Relaxed structures from a DFT study of these cases:
- Ag (Fm-3m)
- pseudomorphic Ag on Ir(110)

They can include metastable forms and reference structures, such as a clean host or a free molecule. Learned potentials proposed many of the starting structures, and made any amorphous part.

A clean slab (Ir11), relaxed in r2SCAN+rVV10 with the first 3 atoms held:
11
Lattice="2.7111 0 0 0 3.834 0 0 0 35.6" pbc="T T F"
Ir 0 0 2
Ir 1.355 1.917 3.355
Ir 0 0 4.711
Ir 1.355 1.917 6.083
Ir 0 0 7.391
Ir 1.355 1.917 8.771
Ir 0 0 10.143
Ir 1.355 1.917 11.461
Ir 0 0 12.821
Ir 1.355 1.917 14.24
Ir 0 0 15.415

Whole layers (AgIr11), relaxed in r2SCAN+rVV10 with the first 3 atoms held:
12
Lattice="2.7111 0 0 0 3.834 0 0 0 35.6" pbc="T T F"
Ir 0 0 2
Ir 1.355 1.917 3.355
Ir 0 0 4.711
Ir 1.355 1.917 6.077
Ir 0 0 7.396
Ir 1.355 1.917 8.775
Ir 0 0 10.122
Ir 1.355 1.917 11.467
Ir 0 0 12.822
Ir 1.355 1.917 14.189
Ir 0 0 15.483
Ag 1.355 1.917 17.062

A clean slab (Ir11), relaxed in PBEsol with the first 3 atoms held:
11
Lattice="2.7085 0 0 0 3.8304 0 0 0 35.5665" pbc="T T F"
Ir 0 0 1.998
Ir 1.354 1.915 3.352
Ir 0 0 4.707
Ir 1.354 1.915 6.072
Ir 0 0 7.384
Ir 1.354 1.915 8.759
Ir 0 0 10.129
Ir 1.354 1.915 11.449
Ir 0 0 12.8
Ir 1.354 1.915 14.225
Ir 0 0 15.394

Whole layers (AgIr11), relaxed in PBEsol with the first 3 atoms held:
12
Lattice="2.7085 0 0 0 3.8304 0 0 0 35.5665" pbc="T T F"
Ir 0 0 1.998
Ir 1.354 1.915 3.352
Ir 0 0 4.707
Ir 1.354 1.915 6.066
Ir 0 0 7.388
Ir 1.354 1.915 8.763
Ir 0 0 10.108
Ir 1.354 1.915 11.454
Ir 0 0 12.806
Ir 1.354 1.915 14.165
Ir 0 0 15.464
Ag 1.354 1.915 17.008

A clean slab (Ir11), relaxed in rev-vdW-DF2 with the first 3 atoms held:
11
Lattice="2.7288 0 0 0 3.8591 0 0 0 35.8332" pbc="T T F"
Ir 0 0 2.013
Ir 1.364 1.93 3.377
Ir 0 0 4.742
Ir 1.364 1.93 6.12
Ir 0 0 7.44
Ir 1.364 1.93 8.825
Ir 0 0 10.206
Ir 1.364 1.93 11.534
Ir 0 0 12.897
Ir 1.364 1.93 14.334
Ir 0 0 15.513

Whole layers (AgIr11), relaxed in rev-vdW-DF2 with the first 3 atoms held:
12
Lattice="2.7288 0 0 0 3.8591 0 0 0 35.8332" pbc="T T F"
Ir 0 0 2.013
Ir 1.364 1.93 3.377
Ir 0 0 4.742
Ir 1.364 1.93 6.114
Ir 0 0 7.443
Ir 1.364 1.93 8.83
Ir 0 0 10.185
Ir 1.364 1.93 11.539
Ir 0 0 12.902
Ir 1.364 1.93 14.277
Ir 0 0 15.58
Ag 1.364 1.93 17.168

A clean slab (Ir11), relaxed in RPBE with the first 3 atoms held:
11
Lattice="2.7481 0 0 0 3.8864 0 0 0 36.0866" pbc="T T F"
Ir 0 0 2.027
Ir 1.374 1.943 3.401
Ir 0 0 4.775
Ir 1.374 1.943 6.166
Ir 0 0 7.49
Ir 1.374 1.943 8.888
Ir 0 0 10.28
Ir 1.374 1.943 11.615
Ir 0 0 12.987
Ir 1.374 1.943 14.441
Ir 0 0 15.619

Whole layers (AgIr11), relaxed in RPBE with the first 3 atoms held:
12
Lattice="2.7481 0 0 0 3.8864 0 0 0 36.0866" pbc="T T F"
Ir 0 0 2.027
Ir 1.374 1.943 3.401
Ir 0 0 4.775
Ir 1.374 1.943 6.159
Ir 0 0 7.494
Ir 1.374 1.943 8.892
Ir 0 0 10.256
Ir 1.374 1.943 11.62
Ir 0 0 12.99
Ir 1.374 1.943 14.382
Ir 0 0 15.684
Ag 1.374 1.943 17.328

Whole layers (Ag2Ir11), relaxed in PBEsol with the first 3 atoms held:
13
Lattice="2.7085 0 0 0 3.8304 0 0 0 35.5665" pbc="T T F"
Ir 0 0 1.998
Ir 1.354 1.915 3.352
Ir 0 0 4.707
Ir 1.354 1.915 6.07
Ir 0 0 7.384
Ir 1.354 1.915 8.761
Ir 0 0 10.116
Ir 1.354 1.915 11.447
Ir 0 0 12.82
Ir 1.354 1.915 14.175
Ir 0 0 15.456
Ag 1.354 1.915 17.035
Ag 2.708 0 18.483

Whole layers (Ag2Ir11), relaxed in rev-vdW-DF2 with the first 3 atoms held:
13
Lattice="2.7288 0 0 0 3.8591 0 0 0 35.8332" pbc="T T F"
Ir 0 0 2.013
Ir 1.364 1.93 3.377
Ir 0 0 4.742
Ir 1.364 1.93 6.118
Ir 2.728 0 7.44
Ir 1.364 1.93 8.828
Ir 2.728 0 10.193
Ir 1.364 1.93 11.533
Ir 0 0 12.916
Ir 1.365 1.93 14.283
Ir 0.001 0 15.572
Ag 1.365 1.93 17.184
Ag 0 0 18.684

Whole layers (Ag2Ir11), relaxed in RPBE with the first 3 atoms held:
13
Lattice="2.7481 0 0 0 3.8864 0 0 0 36.0866" pbc="T T F"
Ir 0 0 2.027
Ir 1.374 1.943 3.401
Ir 0 0 4.775
Ir 1.374 1.943 6.162
Ir 0.001 0 7.491
Ir 1.375 1.943 8.889
Ir 0.001 0 10.265
Ir 1.375 1.943 11.613
Ir 0 0 13.004
Ir 1.374 1.943 14.385
Ir 2.748 0 15.675
Ag 1.373 1.943 17.339
Ag 2.748 0 18.927

Whole layers (Ag2Ir11), relaxed in r2SCAN+rVV10 with the first 3 atoms held:
13
Lattice="2.7111 0 0 0 3.834 0 0 0 35.6" pbc="T T F"
Ir 0 0 2
Ir 1.355 1.917 3.355
Ir 0 0 4.711
Ir 1.356 1.917 6.08
Ir 0 0 7.391
Ir 1.355 1.917 8.772
Ir 2.711 0 10.129
Ir 1.355 1.917 11.458
Ir 2.71 0 12.834
Ir 1.354 1.917 14.192
Ir 2.71 0 15.472
Ag 1.354 1.917 17.075
Ag 2.71 0 18.55

Whole layers (Ag2Ir11), relaxed in r2SCAN+rVV10 with the first 3 atoms held:
13
Lattice="2.7111 0 0 0 3.834 0 0 0 35.6" pbc="T T F"
Ir 0 0 2
Ir 1.355 1.917 3.355
Ir 0 0 4.711
Ir 1.355 1.917 6.079
Ir 0 0 7.394
Ir 1.355 1.917 8.771
Ir 0 0 10.13
Ir 1.355 1.917 11.461
Ir 0 0 12.831
Ir 1.355 1.917 14.19
Ir 0 0 15.471
Ag 1.355 1.917 17.061
Ag 1.355 0 18.924

Whole layers (Ag2Ir11), relaxed in r2SCAN+rVV10 with the first 3 atoms held:
13
Lattice="2.7111 0 0 0 3.834 0 0 0 35.6" pbc="T T F"
Ir 0 0 2
Ir 1.355 1.917 3.355
Ir 0 0 4.711
Ir 1.355 1.917 6.079
Ir 0 0 7.393
Ir 1.355 1.917 8.773
Ir 0 0 10.124
Ir 1.355 1.917 11.467
Ir 0 0 12.824
Ir 1.355 1.917 14.208
Ir 0 0 15.447
Ag 0 1.917 17.359
Ag 1.355 0 18.829

Whole layers (Ag2Ir11), relaxed in r2SCAN+rVV10 with the first 3 atoms held:
13
Lattice="2.7111 0 0 0 3.834 0 0 0 35.6" pbc="T T F"
Ir 0 0 2
Ir 1.355 1.917 3.355
Ir 0 0 4.711
Ir 1.355 1.917 6.078
Ir 0 0 7.394
Ir 1.355 1.917 8.771
Ir 0 0 10.122
Ir 1.355 1.917 11.467
Ir 0 0 12.817
Ir 1.355 1.917 14.208
Ir 0 0 15.444
Ag 0 1.917 17.352
Ag 0 0 19.224

Whole layers (Ag3Ir11), relaxed in PBEsol with the first 3 atoms held:
14
Lattice="2.7085 0 0 0 3.8304 0 0 0 35.5665" pbc="T T F"
Ir 0 0 1.998
Ir 1.354 1.915 3.352
Ir 0 0 4.707
Ir 1.355 1.915 6.065
Ir 0.001 0 7.386
Ir 1.356 1.915 8.762
Ir 0.002 0 10.109
Ir 1.356 1.915 11.45
Ir 0.002 0 12.812
Ir 1.356 1.915 14.168
Ir 0.002 0 15.463
Ag 1.355 1.915 17.02
Ag 0.001 0 18.553
Ag 1.354 1.915 20.052

Whole layers (Ag3Ir11), relaxed in rev-vdW-DF2 with the first 3 atoms held:
14
Lattice="2.7288 0 0 0 3.8591 0 0 0 35.8332" pbc="T T F"
Ir 0 0 2.013
Ir 1.364 1.93 3.377
Ir 0 0 4.742
Ir 1.365 1.93 6.113
Ir 0.001 0 7.441
Ir 1.366 1.93 8.83
Ir 0.002 0 10.186
Ir 1.367 1.93 11.536
Ir 0.003 0 12.91
Ir 1.368 1.93 14.277
Ir 0.004 0 15.58
Ag 1.369 1.93 17.167
Ag 0.004 0 18.735
Ag 1.369 1.93 20.291

Whole layers (Ag3Ir11), relaxed in RPBE with the first 3 atoms held:
14
Lattice="2.7481 0 0 0 3.8864 0 0 0 36.0866" pbc="T T F"
Ir 0 0 2.027
Ir 1.374 1.943 3.401
Ir 0 0 4.775
Ir 1.373 1.943 6.158
Ir 2.747 0 7.491
Ir 1.372 1.943 8.892
Ir 2.745 0 10.259
Ir 1.371 1.943 11.614
Ir 2.744 0 13
Ir 1.37 1.943 14.38
Ir 2.743 0 15.682
Ag 1.369 1.943 17.32
Ag 2.741 0 18.978
Ag 1.366 1.943 20.623

Whole layers (Ag3Ir11), relaxed in r2SCAN+rVV10 with the first 3 atoms held:
14
Lattice="2.7111 0 0 0 3.834 0 0 0 35.6" pbc="T T F"
Ir 0 0 2
Ir 1.355 1.917 3.355
Ir 0 0 4.711
Ir 1.355 1.917 6.077
Ir 0 0 7.391
Ir 1.355 1.917 8.774
Ir 0 0 10.126
Ir 1.355 1.917 11.458
Ir 0 0 12.832
Ir 1.355 1.917 14.186
Ir 0 0 15.474
Ag 1.355 1.917 17.045
Ag 1.355 0 18.927
Ag 1.355 1.917 20.801

Whole layers (Ag3Ir11), relaxed in r2SCAN+rVV10 with the first 3 atoms held:
14
Lattice="2.7111 0 0 0 3.834 0 0 0 35.6" pbc="T T F"
Ir 0 0 2
Ir 1.355 1.917 3.355
Ir 0 0 4.711
Ir 1.356 1.917 6.075
Ir 0.001 0 7.393
Ir 1.357 1.917 8.773
Ir 0.002 0 10.121
Ir 1.358 1.917 11.461
Ir 0.002 0 12.827
Ir 1.358 1.917 14.186
Ir 0.003 0 15.48
Ag 1.36 1.917 17.058
Ag 0.006 0 18.61
Ag 1.362 1.917 20.143

Whole layers (Ag3Ir11), relaxed in r2SCAN+rVV10 with the first 3 atoms held:
14
Lattice="2.7111 0 0 0 3.834 0 0 0 35.6" pbc="T T F"
Ir 0 0 2
Ir 1.355 1.917 3.355
Ir 0 0 4.711
Ir 1.355 1.917 6.08
Ir 0 0 7.39
Ir 1.355 1.917 8.777
Ir 0 0 10.123
Ir 1.355 1.917 11.463
Ir 0 0 12.823
Ir 1.355 1.917 14.217
Ir 0 0 15.448
Ag 0 1.917 17.336
Ag 1.355 0 18.838
Ag 1.355 1.917 20.728

Whole layers (Ag3Ir11), relaxed in r2SCAN+rVV10 with the first 3 atoms held:
14
Lattice="2.7111 0 0 0 3.834 0 0 0 35.6" pbc="T T F"
Ir 0 0 2
Ir 1.355 1.917 3.355
Ir 0 0 4.711
Ir 1.355 1.917 6.079
Ir 0 0 7.389
Ir 1.355 1.917 8.774
Ir 0 0 10.12
Ir 1.355 1.917 11.46
Ir 0 0 12.815
Ir 1.355 1.917 14.216
Ir 0 0 15.442
Ag 0 1.917 17.334
Ag 0 0 19.236
Ag 1.355 1.917 20.719

Whole layers (Ag3Ir11), relaxed in r2SCAN+rVV10 with the first 3 atoms held:
14
Lattice="2.7111 0 0 0 3.834 0 0 0 35.6" pbc="T T F"
Ir 0 0 2
Ir 1.355 1.917 3.355
Ir 0 0 4.711
Ir 1.355 1.917 6.078
Ir 0 0 7.387
Ir 1.355 1.917 8.772
Ir 0 0 10.117
Ir 1.355 1.917 11.457
Ir 0 0 12.813
Ir 1.355 1.917 14.21
Ir 0 0 15.437
Ag 0 1.917 17.325
Ag 0 0 19.206
Ag 0 1.917 21.082

Whole layers (AgIr11, net moment 0.8 μB), relaxed in r2SCAN+rVV10 with the first 3 atoms held:
12
Lattice="2.7111 0 0 0 3.834 0 0 0 35.6" pbc="T T F"
Ir 0 0 2
Ir 1.355 1.917 3.355
Ir 0 0 4.711
Ir 1.355 1.917 6.068
Ir 0 0 7.408
Ir 1.355 1.917 8.755
Ir 0 0 10.113
Ir 1.355 1.917 11.497
Ir 0 0 12.825
Ir 1.355 1.917 14.174
Ag 0 0 15.645
Ir 1.355 1.917 16.872

Whole layers (AgIr11), relaxed in PBEsol with the first 3 atoms held:
12
Lattice="2.7085 0 0 0 3.8304 0 0 0 35.5665" pbc="T T F"
Ir 0 0 1.998
Ir 1.354 1.915 3.352
Ir 0 0 4.707
Ir 1.354 1.915 6.058
Ir 0 0 7.399
Ir 1.354 1.915 8.747
Ir 0 0 10.101
Ir 1.354 1.915 11.482
Ir 0 0 12.809
Ir 1.354 1.915 14.155
Ag 0 0 15.62
Ir 1.354 1.915 16.842

Whole layers (AgIr11), relaxed in rev-vdW-DF2 with the first 3 atoms held:
12
Lattice="2.7288 0 0 0 3.8591 0 0 0 35.8332" pbc="T T F"
Ir 0 0 2.013
Ir 1.364 1.93 3.377
Ir 0 0 4.742
Ir 1.364 1.93 6.106
Ir 0 0 7.455
Ir 1.364 1.93 8.814
Ir 0 0 10.176
Ir 1.364 1.93 11.57
Ir 0 0 12.906
Ir 1.364 1.93 14.261
Ag 0 0 15.744
Ir 1.364 1.93 16.987

Whole layers (AgIr11), relaxed in RPBE with the first 3 atoms held:
12
Lattice="2.7481 0 0 0 3.8864 0 0 0 36.0866" pbc="T T F"
Ir 0 0 2.027
Ir 1.374 1.943 3.401
Ir 0 0 4.775
Ir 1.374 1.943 6.15
Ir 0 0 7.507
Ir 1.374 1.943 8.875
Ir 0 0 10.247
Ir 1.374 1.943 11.652
Ir 0 0 12.995
Ir 1.374 1.943 14.358
Ag 0 0 15.869
Ir 1.374 1.943 17.128
